Relaxed structures: amorphous SiO2/HfO2 with an oxide layer of 50% Bi and 50% Ta

Each slab has the added oxide between SiO2 below and HfO2 above. Learned potentials melted, quenched and relaxed it. DFT then relaxed only its middle, for up to 12 steps.

A slab (Bi4Hf24O112Si24Ta4), relaxed in r2SCAN:
168
Lattice="10.5 0 0 0 10.5 0 0 0 30" pbc="T T F"
O 2.17 0.05 5.423
O 4.675 0.869 5.448
O 9.89 1.242 5.382
O 7.197 1.579 5.625
O 4.207 8.718 5.785
O 5.341 3.475 5.903
Si 0.76 0.581 6.076
Si 3.661 10.243 6.053
Si 5.706 1.906 6.168
O 4.379 6.017 6.162
O 2.787 3.875 6.265
Si 8.631 1.666 6.375
Si 4.265 4.461 6.617
Si 4.683 7.5 6.775
O 0.191 9.733 6.782
O 0.354 4.46 6.933
O 1.183 1.843 7.001
O 8.65 3.185 6.965
O 6.298 7.531 7.037
Si 1.56 3.396 7.212
O 8.454 5.859 7.339
O 8.646 0.603 7.618
Si 9.352 4.511 7.568
O 3.704 10.429 7.678
O 5.608 1.663 7.785
Si 7.62 7.162 7.924
O 8.622 8.437 7.921
Si 9.533 9.768 7.925
O 3.813 7.754 8.131
O 4.452 4.374 8.241
Si 4.726 0.668 8.708
O 2.054 3.38 8.757
O 9.582 4.357 9.164
O 5.311 9.765 9.343
Si 3.228 4.358 9.383
O 10.059 9.899 9.431
O 7.442 6.878 9.492
Si 4.31 8.485 9.478
O 2.617 5.84 9.677
O 4.182 1.444 9.997
O 10.209 1.837 10.273
O 5.103 7.361 10.288
O 2.933 8.539 10.314
Si 9.849 3.426 10.497
Si 10.004 0.315 10.763
O 3.752 3.801 10.804
Si 2.458 7.029 10.762
Si 6.608 7.292 10.798
O 0.909 7.327 11.112
Si 4.448 2.414 11.29
O 8.484 3.37 11.375
O 0.495 4.079 11.406
O 6.036 2.685 11.458
O 6.972 8.659 11.568
O 8.66 0.12 11.692
O 0.684 10.105 11.667
O 6.648 6.061 11.796
O 3.185 6.652 12.143
Si 0.485 8.543 12.102
O 9.419 8.206 12.26
Si 7.314 2.976 12.387
Si 8.18 9.244 12.487
O 3.908 1.813 12.685
Bi 0.051 5.114 13.184
Si 6.247 5.635 13.284
O 7.206 4.331 13.371
O 4.747 5.042 13.424
Si 3.305 5.779 13.477
O 1.222 8.334 13.535
O 7.498 1.961 13.618
O 2.067 4.786 13.722
O 7.882 9.188 14.066
O 10.023 3.479 14.389
O 6.614 6.711 14.38
Bi 4.833 1.048 14.485
Bi 1.654 1.724 14.761
O 3.395 6.813 14.761
O 3.041 0.146 14.886
O 9.862 7.047 15.111
O 0.301 10.398 15.123
Bi 8.129 3.289 15.304
Ta 0.572 8.463 15.325
O 3.736 2.69 15.504
Hf 7.87 7.719 15.551
O 8.603 1.398 16.111
Ta 3.274 6.389 16.591
O 1.903 8.175 16.619
O 9.554 8.981 16.592
O 4.523 4.943 16.683
O 7.618 5.729 16.701
O 6.783 8.668 16.834
Ta 9.861 0.362 16.883
O 0.946 1.624 16.859
O 5.811 2.38 16.936
Si 4.44 3.275 16.872
O 1.855 5.339 16.875
O 3.441 3.095 18.184
O 8.416 0.262 18.388
O 8.36 3.559 18.37
O 3.252 7.104 18.418
Ta 7.334 5.423 18.485
O 2.961 0.032 18.606
O 8.368 7.199 18.598
O 0.43 10.47 18.63
O 5.921 6.877 18.742
O 5.85 0.11 18.776
Hf 6.935 1.934 18.773
O 0.689 3.575 18.82
O 0.606 7.093 18.805
Hf 6.984 8.802 18.806
Hf 1.813 1.756 18.884
O 5.964 3.928 18.853
Hf 1.841 8.801 18.937
Hf 1.594 5.346 18.982
Hf 4.359 0.078 20.145
Hf 9.576 3.559 20.121
O 3.175 5.221 20.146
Hf 9.55 0.128 20.21
Hf 4.481 3.612 20.204
O 8.469 5.33 20.156
Hf 4.509 6.999 20.198
Hf 9.604 7.173 20.189
O 8.408 1.878 20.336
O 3.21 1.871 20.375
O 3.212 8.738 20.366
O 8.435 8.944 20.35
O 5.74 1.901 20.536
O 0.481 1.749 20.56
O 5.702 8.763 20.563
O 0.498 8.884 20.61
O 0.408 5.352 20.662
O 5.6 5.357 20.797
O 4.542 0.093 22.305
O 9.792 0.09 22.299
O 4.551 3.586 22.304
O 9.802 3.579 22.3
O 4.544 7.095 22.308
O 9.796 7.089 22.301
O 1.82 0.09 22.499
O 7.07 0.089 22.501
O 1.829 3.587 22.493
O 7.079 3.588 22.492
O 1.822 7.089 22.5
O 7.071 7.09 22.502
Hf 0.708 1.839 22.785
Hf 5.957 1.84 22.788
Hf 0.713 5.335 22.784
Hf 5.962 5.337 22.789
Hf 0.707 8.84 22.785
Hf 5.955 8.841 22.793
Hf 3.291 0.09 23.89
Hf 8.543 0.088 23.886
Hf 3.295 3.587 23.887
Hf 8.546 3.584 23.884
Hf 3.293 7.089 23.89
Hf 8.546 7.087 23.886
O 2.143 1.843 24.314
O 4.586 1.84 24.262
O 7.396 1.841 24.314
O 9.836 1.834 24.258
O 2.149 5.337 24.313
O 4.59 5.338 24.258
O 7.401 5.335 24.313
O 9.84 5.334 24.252
O 2.144 8.84 24.313
O 4.584 8.845 24.265
O 7.396 8.838 24.316
O 9.836 8.839 24.256

A slab (Bi4Hf24O112Si24Ta4), relaxed in r2SCAN:
168
Lattice="10.5 0 0 0 10.5 0 0 0 30" pbc="T T F"
O 2.688 8.373 5.499
O 5.634 8.903 5.538
O 8.114 7.74 5.596
O 8.917 5.226 5.831
O 0.233 7.231 5.82
O 9.83 2.774 6.043
O 7.098 3.295 6.247
O 2.514 5.866 6.168
Si 4.132 8.754 6.2
O 1.936 1.716 6.319
Si 9.237 6.753 6.259
Si 1.753 7.309 6.346
Si 7.04 8.724 6.343
O 4.581 2.198 6.508
Si 8.638 3.799 6.544
O 4.945 4.82 6.489
O 7.721 10.191 6.562
O 3.812 10.216 6.808
O 10.269 0.332 6.915
Si 0.407 1.832 6.87
Si 5.612 3.394 6.912
Si 3.354 1.25 7.02
Si 3.883 5.871 7.064
O 4.424 7.41 7.089
Si 8.854 0.055 7.674
O 9.16 6.843 7.882
O 6.888 8.104 7.864
O 1.863 7.658 7.966
O 8.757 3.938 8.171
O 0.353 2.418 8.409
O 8.46 1.379 8.524
O 5.71 3.415 8.517
O 3.043 1.366 8.588
O 3.432 5.638 8.619
Si 8.254 7.881 8.736
O 9.001 9.326 8.719
Si 9.342 2.672 9.002
Si 2.546 6.866 9.244
Si 3.443 1.178 10.144
Si 5.511 3.49 10.11
O 1.352 6.137 10.058
O 3.375 7.934 10.054
O 8.097 7.519 10.266
O 4.369 10.316 10.343
O 4.176 2.639 10.533
O 9.501 2.88 10.614
O 5.449 5.003 10.729
O 6.706 2.607 10.753
Si 4.322 8.808 10.998
O 7.042 10.385 11.013
O 2.236 1.222 11.197
O 5.62 7.782 11.222
Si 0.892 6.091 11.609
O 10.035 9.961 11.629
Si 6.784 1.305 11.741
Si 5.74 6.217 11.796
O 9.779 6.117 11.875
Bi 8.211 8.868 11.862
O 1.27 7.625 12.055
Si 9.37 2.588 12.203
O 1.508 4.766 12.296
O 7.218 5.919 12.407
O 3.624 8.931 12.446
O 8.174 1.585 12.576
Bi 2.47 2.807 12.657
O 5.598 1.307 12.824
O 0.208 1.783 12.846
Si 8.712 5.54 12.929
Si 0.085 0.049 13.015
O 9.037 3.941 13.045
O 4.661 6.195 12.989
Si 2.223 8.417 13.07
O 1.511 9.846 13.537
O 2.502 7.249 14.157
O 9.571 10.24 14.218
Si 3.769 6.229 14.357
O 8.845 6.215 14.402
O 3.533 4.66 14.664
Bi 6.161 0.705 14.857
O 2.689 1.757 14.873
O 4.119 9.845 15.373
O 5.379 2.429 15.523
O 4.411 6.968 15.633
O 6.618 8.083 15.56
O 8.189 1.366 15.88
Ta 2.507 0.207 16.025
Ta 8.011 6.98 15.996
Hf 3.68 3.285 16.12
Bi 8.657 3.384 16.25
Hf 9.606 10.347 16.236
O 7.025 5.256 16.254
O 9.215 8.364 16.332
O 1.177 9.291 16.335
O 0.629 1.187 16.494
Ta 4.971 8.435 16.723
O 1.961 4.36 16.815
O 6.103 9.875 17.345
O 3.078 1.417 17.411
O 3.361 9.285 17.674
O 4.742 3.834 17.784
O 10.169 3.281 17.906
O 0.199 6.644 17.946
O 8.009 6.66 18
O 7.597 3.444 18.114
O 2.7 6.746 18.083
O 5.352 7.083 18.075
Hf 1.39 8.358 18.194
O 8.771 10.468 18.156
Hf 6.458 5.165 18.294
Hf 1.165 1.903 18.404
Ta 1.484 5.205 18.429
O 1.173 10.361 18.841
O 2.269 3.47 19.04
Hf 6.697 10.35 19.227
O 5.107 1.285 19.452
Hf 9.266 6.711 19.581
Hf 3.56 10.329 19.589
Hf 4.144 3.139 19.654
Hf 8.983 3.287 19.65
Hf 4.027 6.918 19.72
O 10.437 8.378 19.713
O 10.354 4.987 19.756
O 5.149 9.085 19.805
O 5.075 5.1 19.875
Hf 9.731 10.285 19.869
O 10.371 1.766 19.961
O 7.792 1.486 20.148
O 7.781 5.134 20.078
O 2.488 5.547 20.146
O 2.597 8.513 20.091
O 7.897 8.916 20.13
O 2.659 1.541 20.195
O 3.744 3.402 21.783
O 8.996 3.394 21.785
O 3.751 6.894 21.783
O 8.999 6.897 21.782
O 3.749 10.392 21.786
O 8.998 10.394 21.785
O 1.22 3.395 21.98
O 6.47 3.396 21.979
O 1.226 6.897 21.975
O 6.474 6.897 21.982
O 1.223 10.396 21.98
O 6.473 10.394 21.977
Hf 2.335 1.646 22.269
Hf 7.587 1.646 22.269
Hf 2.338 5.146 22.267
Hf 7.586 5.146 22.268
Hf 2.342 8.646 22.269
Hf 7.591 8.646 22.27
Hf 4.999 3.396 23.366
Hf 10.25 3.394 23.369
Hf 5.004 6.895 23.369
Hf 10.256 6.895 23.364
Hf 5.006 10.394 23.367
Hf 10.254 10.393 23.369
O 8.958 1.646 23.742
O 3.71 1.651 23.738
O 3.707 5.149 23.743
O 8.959 5.148 23.739
O 3.715 8.645 23.743
O 8.965 8.647 23.742
O 0.899 1.644 23.796
O 6.149 1.644 23.792
O 0.9 5.146 23.79
O 6.148 5.144 23.793
O 0.906 8.644 23.792
O 6.156 8.647 23.794

A slab (Bi4Hf24O112Si24Ta4), relaxed in r2SCAN:
168
Lattice="10.5 0 0 0 10.5 0 0 0 30" pbc="T T F"
O 3.106 8.949 5.316
O 0.48 10.253 5.345
O 5.95 8.423 5.468
O 4.925 0.256 5.797
O 8.492 9.428 5.904
O 8.967 1.576 6.046
Si 4.584 9.181 5.994
Si 1.683 9.349 6.039
O 7.892 6.78 6.142
Si 9.61 0.079 6.224
Si 7.364 8.308 6.312
O 0.907 7.991 6.433
O 6.48 2.259 6.56
O 8.209 4.13 6.736
O 10.202 5.732 6.855
Si 5.309 1.259 7.001
Si 8.014 2.541 6.968
Si 8.597 5.654 7.086
O 3.987 2.076 7.369
O 2.145 10.183 7.351
Si 0.682 6.831 7.511
O 4.511 8.769 7.588
O 10.131 0.107 7.781
O 2.105 6.207 7.883
O 7.072 8.589 7.895
Si 1.116 0.447 8.344
O 5.833 0.377 8.264
O 1.533 2.036 8.329
O 8.243 2.182 8.54
Si 5.747 9.278 8.534
Si 3.064 2.583 8.568
O 3.358 4.165 8.635
O 8.265 6.064 8.636
O 0.012 7.313 8.916
Si 2.675 5.5 9.202
O 1.266 10.391 9.798
Si 9.325 6.506 9.904
O 3.458 1.983 10.036
Si 7.916 1.973 10.138
O 3.598 6.448 10.102
O 1.521 4.997 10.181
O 5.722 9.129 10.151
O 9.648 4.48 10.524
O 6.672 1.032 10.616
O 9.215 1.235 10.823
O 7.469 3.38 10.874
O 7.97 6.204 10.959
O 2.722 8.708 11.076
O 1.109 2.628 11.182
Si 0.621 4.139 11.156
O 10.306 6.923 11.223
Si 1.625 9.848 11.244
Si 6.535 10.044 11.243
Si 2.597 1.998 11.395
O 8.057 9.458 11.416
Si 8.234 4.683 11.47
Si 3.399 7.291 11.489
O 0.177 9.633 11.935
Si 9.267 10.473 11.903
O 2.39 0.538 12.036
O 4.811 7.31 12.191
Si 0.646 6.497 12.522
O 2.237 6.744 12.494
O 3.342 2.795 12.571
O 0.608 4.808 12.638
O 5.881 10.109 12.729
O 8.381 4.695 13.063
O 9.003 0.487 13.386
Bi 6.402 7.135 13.481
O 10.423 6.892 13.888
Bi 7.842 1.98 14.344
Ta 3.319 2.086 14.332
Si 5.399 10.028 14.331
O 3.963 0.269 14.426
O 5.611 5.513 14.452
O 5.203 2.647 14.72
Hf 9.752 5.105 14.712
O 5.296 8.459 14.719
O 9.749 3.089 14.797
O 1.624 1.672 14.929
O 3.126 3.827 15.19
O 6.435 0.254 15.338
Bi 0.93 8.828 15.628
Ta 5.213 4.245 15.766
O 0.931 5.218 15.916
O 8.587 6.079 15.935
O 8.621 1.152 16.095
Hf 0.047 1.889 16.32
O 6.866 3.973 16.539
O 4.017 5.666 16.705
O 2.503 8.165 16.73
Ta 2.365 4.559 16.868
O 7.568 8.684 16.874
O 0.463 10.472 16.882
O 10.275 7.956 17.208
Hf 7.294 0.181 17.338
Bi 4.43 7.814 17.323
O 4.257 3.255 17.356
O 1.466 2.946 17.461
Ta 8.398 7.181 17.526
O 9.47 3.189 17.557
O 6.475 1.96 18.264
O 6.901 6.151 18.269
O 5.67 9.951 18.348
Hf 7.689 4.057 18.465
O 8.993 0.18 18.656
Si 5.047 2.723 18.692
O 1.876 5.129 18.676
O 9.336 5.455 18.713
Hf 0.2 9.306 18.847
O 2.012 10.102 18.924
Hf 0.216 3.771 19.08
O 5.775 4.047 19.349
O 3.842 7.08 19.256
O 8.832 8.012 19.296
O 3.959 1.97 19.603
O 8.771 3.044 19.927
O 0.751 7.615 20.046
O 0.735 2.167 20.089
Hf 2.391 0.884 20.289
Hf 5.689 6.045 20.284
Hf 2.299 6.306 20.311
O 6.147 7.94 20.3
Hf 5.75 9.791 20.294
Hf 9.201 1.157 20.448
Hf 9.401 6.505 20.473
O 0.455 5.103 20.837
O 7.585 5.436 20.829
O 0.248 10.294 20.809
O 7.509 0.05 20.909
O 3.925 5.228 20.967
O 3.892 10.117 20.955
O 2.216 1.106 22.537
O 5.717 1.105 22.541
O 9.217 1.107 22.541
O 2.218 6.358 22.546
O 5.717 6.353 22.544
O 9.221 6.358 22.543
O 2.221 3.83 22.736
O 5.72 3.827 22.737
O 9.22 3.83 22.741
O 2.22 9.078 22.739
O 5.721 9.077 22.735
O 9.219 9.078 22.737
Hf 0.47 4.945 23.028
Hf 3.971 4.944 23.026
Hf 7.47 4.942 23.026
Hf 0.469 10.193 23.022
Hf 3.971 10.191 23.021
Hf 7.471 10.193 23.024
Hf 2.22 2.355 24.123
Hf 5.719 2.355 24.127
Hf 9.22 2.355 24.127
Hf 2.219 7.607 24.131
Hf 5.719 7.606 24.127
Hf 9.219 7.606 24.128
O 0.469 1.06 24.494
O 3.969 1.059 24.492
O 7.47 1.059 24.498
O 0.469 6.311 24.502
O 3.971 6.31 24.499
O 7.47 6.31 24.497
O 0.472 3.5 24.551
O 3.969 3.501 24.551
O 7.468 3.501 24.553
O 0.469 8.754 24.55
O 3.971 8.752 24.552
O 7.468 8.752 24.552

A slab (Bi4Hf24O112Si24Ta4), relaxed in r2SCAN:
168
Lattice="10.5 0 0 0 10.5 0 0 0 30" pbc="T T F"
O 5.563 3.87 5.377
O 8.309 4.967 5.391
O 2.836 3.386 5.611
O 0.028 6.51 5.65
O 0.514 9.245 5.766
O 0.252 3.848 5.874
O 1.137 1.319 6.068
Si 7.028 4.199 6.078
Si 9.777 5.136 6.112
O 6.629 0.207 6.271
O 9.182 0.542 6.29
O 7.637 2.713 6.287
Si 1.472 2.885 6.347
Si 4.324 3.213 6.253
O 4.456 1.588 6.381
O 4.326 9.26 6.43
Si 0.607 7.782 6.48
Si 0.201 0.11 6.601
Si 5.103 0.162 6.823
Si 7.81 1.194 6.786
O 2.194 7.564 6.798
O 6.644 5.121 7.373
Si 3.623 8.075 7.369
O 4.559 6.758 7.583
O 4.365 4.037 7.675
O 9.522 5.233 7.7
O 10.154 7.907 7.804
O 1.792 2.909 7.939
Si 5.218 5.362 8.142
O 0.399 10.289 8.223
O 5.194 0.178 8.43
O 7.838 1.337 8.388
O 3.38 8.829 8.795
Si 10.381 8.952 9.036
Si 9.509 4.769 9.226
Si 1.654 3.127 9.534
O 8.23 3.801 9.454
Si 4.503 9.738 9.575
O 0.362 4.074 9.712
Si 7.967 2.206 9.768
O 5.16 5.341 9.755
O 9.02 9.336 9.83
O 2.934 3.893 10.142
O 0.805 8.144 10.075
O 9.483 6.105 10.168
O 1.321 1.777 10.384
O 5.653 8.878 10.353
O 9.255 1.76 10.624
O 3.66 0.004 10.715
O 6.685 2.023 10.734
Si 4.151 4.672 10.871
Si 0.025 7.054 10.995
Si 0.108 1.456 11.425
Si 9.015 9.378 11.461
O 4.984 3.663 11.784
O 1.107 6.261 11.83
O 3.615 5.803 11.881
O 9.487 7.888 11.949
Si 6.115 8.845 11.943
O 10.28 10.352 11.883
O 2.837 8.316 12.039
O 7.555 9.675 12.033
Si 6.316 2.781 12.166
Si 3.458 9.825 12.195
Bi 7.795 5.866 12.47
Si 2.515 6.804 12.487
O 6.275 7.37 12.528
O 7.55 3.708 12.612
O 4.97 9.635 12.785
O 0.427 1.989 12.9
O 2.501 0.26 13.046
O 5.823 1.847 13.388
Ta 0.736 0.283 14.059
O 2.282 6.702 14.079
O 0.726 8.881 14.213
O 8.702 6.207 14.281
Bi 4.215 2.639 14.543
O 5.526 4.474 14.718
O 9.553 0.716 14.828
Si 1.56 7.764 15.107
Bi 9.239 2.761 15.327
O 1.716 0.726 15.529
O 4.544 0.834 15.697
O 2.725 8.529 15.909
O 0.501 7.06 16.105
Hf 9.036 6.486 16.162
Bi 6.547 0.191 16.507
Ta 5.732 4.831 16.517
O 0.38 2.842 16.601
O 7.628 5.122 16.631
O 7.651 2.244 16.664
O 4.531 3.283 16.733
Hf 3.097 10.335 16.7
O 7.958 7.947 16.808
O 4.716 6.32 16.935
O 4.78 9.489 17.572
O 2.729 1.246 18.195
O 5.955 1.444 18.363
O 2.288 6.655 18.444
O 9.644 6.665 18.4
Hf 4.153 7.692 18.367
O 2.28 9.149 18.429
O 7.206 9.78 18.4
O 9.441 1.419 18.509
Hf 0.677 2.642 18.541
O 9.465 3.909 18.536
O 6.032 4.148 18.529
O 2.48 3.801 18.581
O 9.772 9.084 18.635
Hf 4.248 2.703 18.744
Hf 7.791 2.609 18.77
O 6.147 7.283 18.835
Ta 7.95 7.979 18.77
Ta 0.789 7.808 18.977
Hf 2.605 0.01 19.999
Hf 9.481 0.091 20.002
O 0.856 1.075 20.044
Hf 2.507 5.202 20.008
Hf 9.526 5.191 20.043
O 4.214 6.369 20.026
Hf 5.998 10.492 19.962
Hf 6.066 5.48 20.089
O 4.282 1.189 20.22
O 7.918 6.467 20.182
O 7.694 1.199 20.294
O 0.737 6.454 20.347
O 4.331 9.109 20.311
O 0.738 3.887 20.438
O 4.296 3.903 20.455
O 7.766 3.938 20.469
O 0.915 9.017 20.5
O 7.861 9.071 20.509
O 2.554 5.014 22.13
O 6.053 5.013 22.13
O 9.556 5.018 22.137
O 2.545 10.263 22.117
O 6.05 10.261 22.116
O 9.549 10.265 22.117
O 2.549 2.487 22.322
O 6.052 2.486 22.319
O 9.552 2.49 22.325
O 2.554 7.734 22.314
O 6.052 7.732 22.315
O 9.553 7.736 22.323
Hf 0.802 3.605 22.618
Hf 4.302 3.602 22.611
Hf 7.801 3.604 22.616
Hf 7.801 8.85 22.601
Hf 0.804 8.852 22.599
Hf 4.303 8.85 22.597
Hf 2.549 1.012 23.705
Hf 6.05 1.012 23.704
Hf 9.549 1.012 23.706
Hf 2.555 6.267 23.712
Hf 6.053 6.266 23.713
Hf 9.555 6.269 23.719
O 0.799 2.159 24.14
O 4.3 2.16 24.134
O 7.798 2.159 24.138
O 0.81 4.971 24.094
O 4.305 4.97 24.085
O 7.803 4.971 24.091
O 0.807 7.415 24.133
O 4.303 7.415 24.133
O 7.801 7.414 24.134
O 0.797 10.217 24.074
O 4.3 10.219 24.068
O 7.798 10.217 24.073

A slab (Bi4Hf24O112Si24Ta4), relaxed in r2SCAN:
168
Lattice="10.5 0 0 0 10.5 0 0 0 30" pbc="T T F"
O 8.124 0.929 5.377
O 7.974 6.078 5.521
O 0.269 1.223 5.649
O 9.106 3.44 5.577
O 7.489 8.835 5.594
O 5.513 0.102 5.69
Si 9.298 1.867 6.015
Si 7.098 10.354 6.039
O 2.879 0.58 6.189
O 4.642 2.486 6.282
Si 8.251 4.642 6.299
O 5.643 7.14 6.314
Si 7.268 7.373 6.274
O 6.774 4.021 6.499
O 4.247 4.987 6.536
O 1.047 9.253 6.454
Si 1.318 0.357 6.569
Si 4.408 0.924 6.573
O 2.831 7.26 6.633
Si 5.257 3.793 6.968
Si 4.265 6.544 6.956
Si 1.547 7.996 7.36
O 9.171 1.807 7.635
O 0.276 7.023 7.642
O 7.22 0.104 7.651
O 9.016 5.047 7.689
O 8.074 7.434 7.708
O 1.049 0.831 8.106
O 4.71 0.629 8.164
Si 9.333 6.546 8.263
O 5.75 8.758 8.467
O 5.366 3.629 8.581
O 4.401 6.579 8.578
Si 6.03 10.327 8.704
Si 10.263 1.562 8.788
O 2.059 8.61 8.767
O 2.837 3.448 9.141
O 0.25 2.893 9.524
Si 5.333 7.567 9.498
Si 4.328 3.41 9.792
O 9.543 0.633 9.925
O 9.297 6.655 9.857
O 6.707 6.822 9.956
Si 1.548 3.584 10.132
O 6.311 0.194 10.251
Si 1.815 8.695 10.339
O 1.104 5.108 10.45
O 4.57 2.006 10.513
O 0.238 8.885 10.491
Si 8.057 7.305 10.679
O 4.734 8.136 10.866
O 8.281 8.914 10.909
O 2.572 9.922 11.042
Si 9.595 9.892 10.954
O 4.264 4.417 11.108
O 2.161 7.33 11.124
Si 5.542 1.074 11.383
O 2.057 3.011 11.578
Si 1.413 6.056 11.719
O 8.009 6.586 12.123
Si 3.221 3.918 12.31
O 6.535 1.856 12.375
O 4.556 0.319 12.465
O 9.986 10.407 12.456
O 0.132 6.435 12.608
Si 3.137 10.031 12.566
O 2.451 5.313 12.762
Bi 4.859 7.278 12.853
Si 9.157 6.597 13.256
O 2.01 0.423 13.361
O 3.326 8.649 13.355
Si 0.438 0.505 13.626
O 3.822 3.189 13.575
O 6.208 8.474 13.934
O 10.336 1.983 14.003
O 9.131 8.009 14.046
Bi 5.601 2.256 14.274
O 8.896 5.394 14.278
O 5.799 5.288 14.517
O 7.879 3.026 15.096
Hf 7.678 8.726 15.138
O 0.084 10.315 15.109
O 7.818 0.263 15.255
Ta 9.059 1.65 15.416
O 4.679 0.636 15.626
Hf 7.322 4.972 15.585
Bi 0.575 5.211 15.669
O 7.41 6.948 16.219
O 2.463 9.397 16.289
Bi 4.261 5.487 16.619
Ta 0.604 9.128 16.615
O 0.574 7.185 16.709
O 5.805 4.011 16.843
O 2.23 4.435 16.751
O 9.124 8.831 16.806
O 2.16 1.652 16.937
O 9.352 5.069 16.926
Ta 3.52 0.37 16.972
O 9.735 2.163 17.035
Hf 8.957 7.003 17.643
O 4.552 7 18.31
O 0.626 9.844 18.283
O 4.202 1.825 18.374
Hf 2.369 3.067 18.426
O 4.207 9.757 18.504
O 7.449 1.966 18.574
O 3.988 4.41 18.639
O 6.967 9.715 18.594
O 7.514 4.493 18.689
Hf 9.143 3.195 18.777
O 0.568 3.959 18.82
O 7.306 7.239 18.824
Hf 5.82 3.115 18.924
Ta 5.711 8.354 19.145
O 9.591 6.565 19.495
O 2.07 1.541 19.8
O 9.507 1.572 19.925
O 2.155 6.712 19.914
Hf 7.569 0.464 20.039
Hf 0.505 0.132 20.188
Hf 3.913 0.495 20.187
Hf 0.656 5.471 20.228
Hf 7.478 5.746 20.24
Hf 3.889 5.813 20.174
O 5.726 1.585 20.365
O 5.798 4.388 20.581
O 5.648 6.97 20.583
O 9.209 9.665 20.644
O 2.382 4.282 20.665
O 9.167 4.343 20.665
O 5.577 9.545 20.685
O 2.293 9.698 20.706
O 0.493 0.268 22.3
O 3.992 0.275 22.297
O 7.493 0.276 22.299
O 0.496 5.518 22.304
O 3.993 5.527 22.301
O 7.492 5.528 22.304
O 0.495 2.992 22.494
O 3.994 3.001 22.497
O 7.497 3.002 22.492
O 0.493 8.242 22.485
O 3.994 8.249 22.499
O 7.492 8.249 22.497
Hf 2.243 4.114 22.786
Hf 5.745 4.118 22.782
Hf 9.247 4.116 22.785
Hf 2.242 9.363 22.778
Hf 5.743 9.366 22.784
Hf 9.244 9.365 22.779
Hf 0.493 1.525 23.885
Hf 3.992 1.528 23.882
Hf 7.494 1.532 23.881
Hf 0.493 6.78 23.883
Hf 3.993 6.778 23.888
Hf 7.493 6.781 23.888
O 2.242 0.233 24.25
O 5.74 0.238 24.253
O 9.242 0.235 24.252
O 2.241 2.675 24.314
O 5.746 2.678 24.307
O 9.244 2.677 24.311
O 2.246 5.485 24.258
O 5.742 5.487 24.256
O 9.244 5.487 24.257
O 2.238 7.927 24.309
O 5.744 7.929 24.316
O 9.247 7.929 24.308
